Relaxed structures: R-3m AgScO2(0001) on I4122 CdAs2(110)

12 cells of AgScO2(0001) on 4 of CdAs2(110), with [11-20] along [001]; the film is strained by +2.0% and −2.1% in the plane and +0.2% along its normal. The learned potential PET-MAD placed the film on the substrate, for up to three pairs of terminations. DFT then relaxed up to 6 Å on each side of the interface, with the rest of the substrate held and the rest of the film rigid, and the same atoms of each slab alone.

The interface (36 Ag, 64 As, 32 Cd, 72 O and 36 Sc atoms), relaxed in r2SCAN+rVV10:
240
Lattice="9.4017 0 0 0 11.3092 0 0 0 53.76" pbc="T T F"
Cd 0.021 11.258 6.959
Cd 4.722 11.258 6.959
As 0.635 4.64 8.298
As 5.336 4.64 8.298
As 4.064 6.673 8.294
As 8.765 6.673 8.294
As 1.862 1.122 8.426
As 6.563 1.122 8.426
As 2.836 10.188 8.44
As 7.537 10.188 8.44
Cd 3.63 2.998 9.474
Cd 8.331 2.998 9.474
Cd 1.07 8.304 9.481
Cd 5.77 8.304 9.481
As 0.577 1.075 10.502
As 5.278 1.075 10.502
As 1.734 4.602 10.468
As 6.435 4.602 10.468
As 2.966 6.702 10.468
As 7.666 6.702 10.468
As 4.131 10.235 10.512
As 8.832 10.235 10.512
Cd 2.35 0 12.247
Cd 7.051 0 12.247
Cd 0 5.655 12.247
Cd 4.701 5.655 12.247
As 4.113 1.071 14.003
As 8.814 1.071 14.003
As 2.938 4.583 14.003
As 7.639 4.583 14.003
As 1.763 6.726 14.003
As 6.464 6.726 14.003
As 0.588 10.238 14.003
As 5.288 10.238 14.003
Cd 1.175 2.827 15.074
Cd 5.876 2.827 15.074
Cd 3.526 8.482 15.074
Cd 8.226 8.482 15.074
As 2.938 1.071 16.145
As 7.639 1.071 16.145
As 4.113 4.583 16.145
As 8.814 4.583 16.145
As 0.588 6.726 16.145
As 5.288 6.726 16.145
As 1.763 10.238 16.145
As 6.464 10.238 16.145
Cd 0 0 17.901
Cd 4.701 0 17.901
Cd 2.35 5.655 17.901
Cd 7.051 5.655 17.901
As 1.763 1.071 19.657
As 6.464 1.071 19.657
As 0.588 4.583 19.657
As 5.288 4.583 19.657
As 4.113 6.726 19.657
As 8.814 6.726 19.657
As 2.938 10.238 19.657
As 7.639 10.238 19.657
Cd 3.526 2.827 20.729
Cd 8.226 2.827 20.729
Cd 1.175 8.482 20.729
Cd 5.876 8.482 20.729
As 0.588 1.071 21.8
As 5.288 1.071 21.8
As 1.763 4.583 21.8
As 6.464 4.583 21.8
As 2.938 6.726 21.8
As 7.639 6.726 21.8
As 4.113 10.238 21.8
As 8.814 10.238 21.8
Cd 7.064 0.005 23.549
Cd 2.332 11.268 23.521
Cd 4.677 5.636 23.554
Cd 0.01 5.67 23.56
As 4.144 1.054 25.169
As 8.818 1.061 25.302
As 2.887 4.596 25.307
As 7.609 4.564 25.262
As 6.453 6.731 25.299
As 0.589 10.215 25.262
As 5.319 10.213 25.279
As 1.736 6.758 25.36
Cd 5.906 2.721 26.346
Cd 8.19 8.53 26.302
Cd 1.162 2.799 26.437
Cd 3.584 8.455 26.469
As 2.961 0.954 27.293
As 4.152 4.519 27.398
As 8.743 4.605 27.419
As 1.762 10.18 27.399
As 7.666 1.078 27.465
As 5.387 6.63 27.494
As 0.551 6.71 27.529
As 6.479 10.251 27.454
Ag 4.718 0.396 28.971
Cd 2.404 5.516 29.019
Ag 5.098 8.731 29.08
Ag 8.945 2.582 29.191
Ag 8.596 8.353 29.194
Ag 0.273 11.105 29.155
Ag 2.53 2.471 29.303
Cd 7.014 5.344 29.401
O 7.06 3.444 30.84
O 0.796 3.339 30.931
O 5.505 6.141 30.907
O 8.547 6.173 30.887
O 0.714 8.989 30.927
O 3.933 8.975 30.918
O 7.046 8.961 30.922
O 2.311 0.548 30.952
O 5.46 0.513 30.97
O 8.62 0.516 30.958
O 3.84 3.348 30.984
O 2.333 6.137 30.978
Sc 7.03 1.481 31.89
Sc 0.751 7.148 31.94
Sc 2.328 9.943 31.852
Sc 0.773 1.427 32.046
Sc 3.896 1.447 32.004
Sc 5.436 4.27 31.953
Sc 8.603 4.3 32.014
Sc 3.913 7.129 31.952
Sc 7.021 7.128 32.032
Sc 8.584 9.943 32.004
Sc 5.474 9.955 31.984
Sc 2.336 4.273 32.087
O 2.324 2.41 33.037
O 5.494 2.422 32.984
O 8.576 2.433 32.987
O 7.026 5.232 33.007
O 0.743 5.274 33.004
O 3.917 5.263 33.008
O 2.333 8.066 32.967
O 5.457 8.075 33.005
O 8.602 8.063 33.011
O 0.782 10.868 33.004
O 3.882 10.871 32.994
O 7.029 10.932 32.995
Ag 2.33 2.406 35.068
Ag 5.464 2.406 35.068
Ag 8.598 2.406 35.068
Ag 0.763 5.234 35.068
Ag 3.897 5.234 35.068
Ag 7.031 5.234 35.068
Ag 2.33 8.061 35.068
Ag 5.464 8.061 35.068
Ag 8.598 8.061 35.068
Ag 0.763 10.888 35.068
Ag 3.897 10.888 35.068
Ag 7.031 10.888 35.068
O 2.331 2.395 37.138
O 5.465 2.395 37.138
O 8.598 2.395 37.138
O 0.764 5.223 37.138
O 3.898 5.223 37.138
O 7.032 5.223 37.138
O 2.331 8.05 37.138
O 5.465 8.05 37.138
O 8.598 8.05 37.138
O 0.764 10.877 37.138
O 3.898 10.877 37.138
O 7.032 10.877 37.138
Sc 2.331 0.52 38.169
Sc 5.465 0.52 38.169
Sc 8.598 0.52 38.169
Sc 0.764 3.348 38.169
Sc 3.897 3.348 38.169
Sc 7.031 3.348 38.169
Sc 2.331 6.175 38.169
Sc 5.465 6.175 38.169
Sc 8.598 6.175 38.169
Sc 0.764 9.002 38.169
Sc 3.897 9.002 38.169
Sc 7.031 9.002 38.169
O 0.763 1.473 39.2
O 3.897 1.473 39.2
O 7.031 1.473 39.2
O 2.33 4.301 39.2
O 5.464 4.301 39.2
O 8.598 4.301 39.2
O 0.763 7.128 39.2
O 3.897 7.128 39.2
O 7.031 7.128 39.2
O 2.33 9.955 39.2
O 5.464 9.955 39.2
O 8.598 9.955 39.2
Ag 0.763 1.464 41.269
Ag 3.897 1.464 41.269
Ag 7.031 1.464 41.269
Ag 2.33 4.291 41.269
Ag 5.464 4.291 41.269
Ag 8.598 4.291 41.269
Ag 0.763 7.119 41.269
Ag 3.897 7.119 41.269
Ag 7.031 7.119 41.269
Ag 2.33 9.946 41.269
Ag 5.464 9.946 41.269
Ag 8.598 9.946 41.269
O 0.767 1.419 43.323
O 3.901 1.419 43.323
O 7.035 1.419 43.323
O 2.335 4.311 43.335
O 5.469 4.311 43.335
O 8.602 4.311 43.335
O 0.767 7.074 43.323
O 3.901 7.074 43.323
O 7.035 7.074 43.323
O 2.335 9.965 43.335
O 5.469 9.965 43.335
O 8.602 9.965 43.335
Sc 2.333 2.433 44.28
Sc 5.467 2.433 44.28
Sc 8.601 2.433 44.28
Sc 2.333 8.088 44.28
Sc 5.467 8.088 44.28
Sc 8.601 8.088 44.28
Sc 0.767 5.211 44.422
Sc 3.901 5.211 44.422
Sc 7.035 5.211 44.422
Sc 0.767 10.866 44.422
Sc 3.901 10.866 44.422
Sc 7.035 10.866 44.422
O 0.767 3.34 45.344
O 3.901 3.34 45.344
O 7.035 3.34 45.344
O 0.767 8.994 45.344
O 3.901 8.994 45.344
O 7.035 8.994 45.344
O 2.334 0.549 45.429
O 5.468 0.549 45.429
O 8.602 0.549 45.429
O 2.334 6.203 45.429
O 5.468 6.203 45.429
O 8.602 6.203 45.429
Ag 0.766 1.609 46.822
Ag 3.9 1.609 46.822
Ag 7.034 1.609 46.822
Ag 0.766 7.264 46.822
Ag 3.9 7.264 46.822
Ag 7.034 7.264 46.822

The strained slab of R-3m AgScO2(0001) alone (36 Ag, 72 O and 36 Sc atoms), relaxed in r2SCAN+rVV10:
144
Lattice="9.4017 0 0 0 11.3092 0 0 0 30.72" pbc="T T F"
Ag 0.759 5.067 6.676
Ag 3.893 5.067 6.676
Ag 7.027 5.067 6.676
Ag 0.759 10.722 6.676
Ag 3.893 10.722 6.676
Ag 7.027 10.722 6.676
O 2.325 0.491 8.071
O 5.459 0.491 8.071
O 8.593 0.491 8.071
O 2.325 6.145 8.071
O 5.459 6.145 8.071
O 8.593 6.145 8.071
O 0.758 3.373 8.172
O 3.892 3.373 8.172
O 7.026 3.373 8.172
O 0.758 9.027 8.172
O 3.892 9.027 8.172
O 7.026 9.027 8.172
Sc 0.758 1.489 9.083
Sc 3.892 1.489 9.083
Sc 7.026 1.489 9.083
Sc 0.758 7.144 9.083
Sc 3.892 7.144 9.083
Sc 7.026 7.144 9.083
Sc 2.325 4.264 9.259
Sc 5.459 4.264 9.259
Sc 8.593 4.264 9.259
Sc 2.325 9.919 9.259
Sc 5.459 9.919 9.259
Sc 8.593 9.919 9.259
O 2.325 2.381 10.181
O 5.459 2.381 10.181
O 8.593 2.381 10.181
O 0.758 5.289 10.196
O 3.892 5.289 10.196
O 7.026 5.289 10.196
O 2.325 8.036 10.181
O 5.459 8.036 10.181
O 8.593 8.036 10.181
O 0.758 10.944 10.196
O 3.892 10.944 10.196
O 7.026 10.944 10.196
Ag 2.324 2.404 12.257
Ag 5.458 2.404 12.257
Ag 8.592 2.404 12.257
Ag 0.757 5.231 12.257
Ag 3.891 5.231 12.257
Ag 7.025 5.231 12.257
Ag 2.324 8.058 12.257
Ag 5.458 8.058 12.257
Ag 8.592 8.058 12.257
Ag 0.757 10.885 12.257
Ag 3.891 10.885 12.257
Ag 7.025 10.885 12.257
O 2.325 2.392 14.326
O 5.459 2.392 14.326
O 8.593 2.392 14.326
O 0.758 5.22 14.326
O 3.892 5.22 14.326
O 7.026 5.22 14.326
O 2.325 8.047 14.326
O 5.459 8.047 14.326
O 8.593 8.047 14.326
O 0.758 10.874 14.326
O 3.892 10.874 14.326
O 7.026 10.874 14.326
Sc 2.325 0.517 15.357
Sc 5.459 0.517 15.357
Sc 8.593 0.517 15.357
Sc 0.758 3.345 15.357
Sc 3.892 3.345 15.357
Sc 7.026 3.345 15.357
Sc 2.325 6.172 15.357
Sc 5.459 6.172 15.357
Sc 8.593 6.172 15.357
Sc 0.758 8.999 15.357
Sc 3.892 8.999 15.357
Sc 7.026 8.999 15.357
O 0.758 1.471 16.388
O 3.892 1.471 16.388
O 7.026 1.471 16.388
O 2.325 4.298 16.388
O 5.459 4.298 16.388
O 8.592 4.298 16.388
O 0.758 7.125 16.388
O 3.892 7.125 16.388
O 7.026 7.125 16.388
O 2.325 9.953 16.388
O 5.459 9.953 16.388
O 8.592 9.953 16.388
Ag 0.757 1.461 18.457
Ag 3.891 1.461 18.457
Ag 7.025 1.461 18.457
Ag 2.324 4.288 18.457
Ag 5.458 4.288 18.457
Ag 8.592 4.288 18.457
Ag 0.757 7.116 18.457
Ag 3.891 7.116 18.457
Ag 7.025 7.116 18.457
Ag 2.324 9.943 18.457
Ag 5.458 9.943 18.457
Ag 8.592 9.943 18.457
O 0.761 1.417 20.511
O 3.895 1.417 20.511
O 7.029 1.417 20.511
O 2.329 4.308 20.523
O 5.463 4.308 20.523
O 8.597 4.308 20.523
O 0.761 7.071 20.511
O 3.895 7.071 20.511
O 7.029 7.071 20.511
O 2.329 9.963 20.523
O 5.463 9.963 20.523
O 8.597 9.963 20.523
Sc 2.327 2.43 21.468
Sc 5.461 2.43 21.468
Sc 8.595 2.43 21.468
Sc 2.327 8.085 21.468
Sc 5.461 8.085 21.468
Sc 8.595 8.085 21.468
Sc 0.761 5.208 21.61
Sc 3.895 5.208 21.61
Sc 7.029 5.208 21.61
Sc 0.761 10.863 21.61
Sc 3.895 10.863 21.61
Sc 7.029 10.863 21.61
O 0.761 3.337 22.532
O 3.895 3.337 22.532
O 7.029 3.337 22.532
O 0.761 8.992 22.532
O 3.895 8.992 22.532
O 7.029 8.992 22.532
O 2.328 0.546 22.617
O 5.462 0.546 22.617
O 8.596 0.546 22.617
O 2.328 6.2 22.617
O 5.462 6.2 22.617
O 8.596 6.2 22.617
Ag 0.76 1.607 24.01
Ag 3.894 1.607 24.01
Ag 7.028 1.607 24.01
Ag 0.76 7.261 24.01
Ag 3.894 7.261 24.01
Ag 7.028 7.261 24.01
